Relaxed surfaces of In2W3O12 (Pbcn)

Miller indices refer to the conventional cell with roughly a = 13.7 Å, b = 9.9 Å, c = 10.0 Å. A slab's termination, or an adsorbate's site, needn't be the most stable one. Unless it was free, the lattice is the bulk crystal's, which may come from another functional.

A (100) slab (8 In, 48 O and 12 W atoms), relaxed in r2SCAN with the first 20 atoms held:
68
Lattice="9.7001 0 0 0 9.7956 0 0 0 27.8092" pbc="T T F"
O 6.56 4.732 6.245
O 3.14 9.629 6.245
O 6.259 1.964 6.902
O 3.441 6.862 6.903
O 4.013 3.912 7.312
O 5.688 8.811 7.311
W 5.815 3.665 7.352
W 3.886 8.563 7.352
In 7.209 0.339 7.78
In 2.492 5.237 7.78
O 8.908 1.629 8.108
O 0.792 6.526 8.107
O 1.216 3.674 8.451
O 8.484 8.572 8.451
O 6.459 4.032 8.98
O 3.242 8.93 8.98
W 0.236 2.449 9.301
W 9.465 7.347 9.301
O 6.547 0.799 9.679
O 3.153 5.697 9.679
O 1.281 1.261 10.082
O 8.417 6.16 10.081
O 8.914 3.211 10.53
O 0.786 8.108 10.532
In 7.255 4.544 10.857
In 2.443 9.442 10.858
O 4.083 0.968 11.198
O 5.613 5.861 11.206
W 5.838 1.187 11.269
W 3.858 6.084 11.27
O 6.166 2.88 11.669
O 3.534 7.779 11.669
O 6.505 0.132 12.527
O 3.184 5.033 12.528
O 1.652 0.163 12.742
O 8.059 5.053 12.736
O 1.375 2.925 13.634
O 8.311 7.817 13.623
O 8.906 1.036 14.03
W 0.968 1.232 13.972
O 0.788 5.939 14.047
W 8.725 6.127 13.97
In 2.425 4.617 14.472
In 7.271 9.512 14.467
O 4.103 3.341 14.985
O 5.59 8.253 15
O 6.167 1.367 15.294
O 3.543 6.258 15.297
O 1.675 0.76 15.527
O 8 5.656 15.518
W 5.118 2.496 16.166
W 4.576 7.397 16.174
O 1.529 4.113 16.313
O 8.187 8.997 16.297
O 6.089 3.672 17.085
O 3.588 8.562 17.088
O 4.068 1.594 17.28
O 5.63 6.505 17.294
In 2.312 0.399 17.488
In 7.377 5.291 17.482
W 0.96 3.74 17.969
W 8.733 8.63 17.962
O 8.87 3.993 18.063
O 0.818 8.907 18.086
O 1.387 2.028 18.369
O 8.326 6.911 18.353
O 7.9 9.663 19.039
O 1.76 4.785 19.059
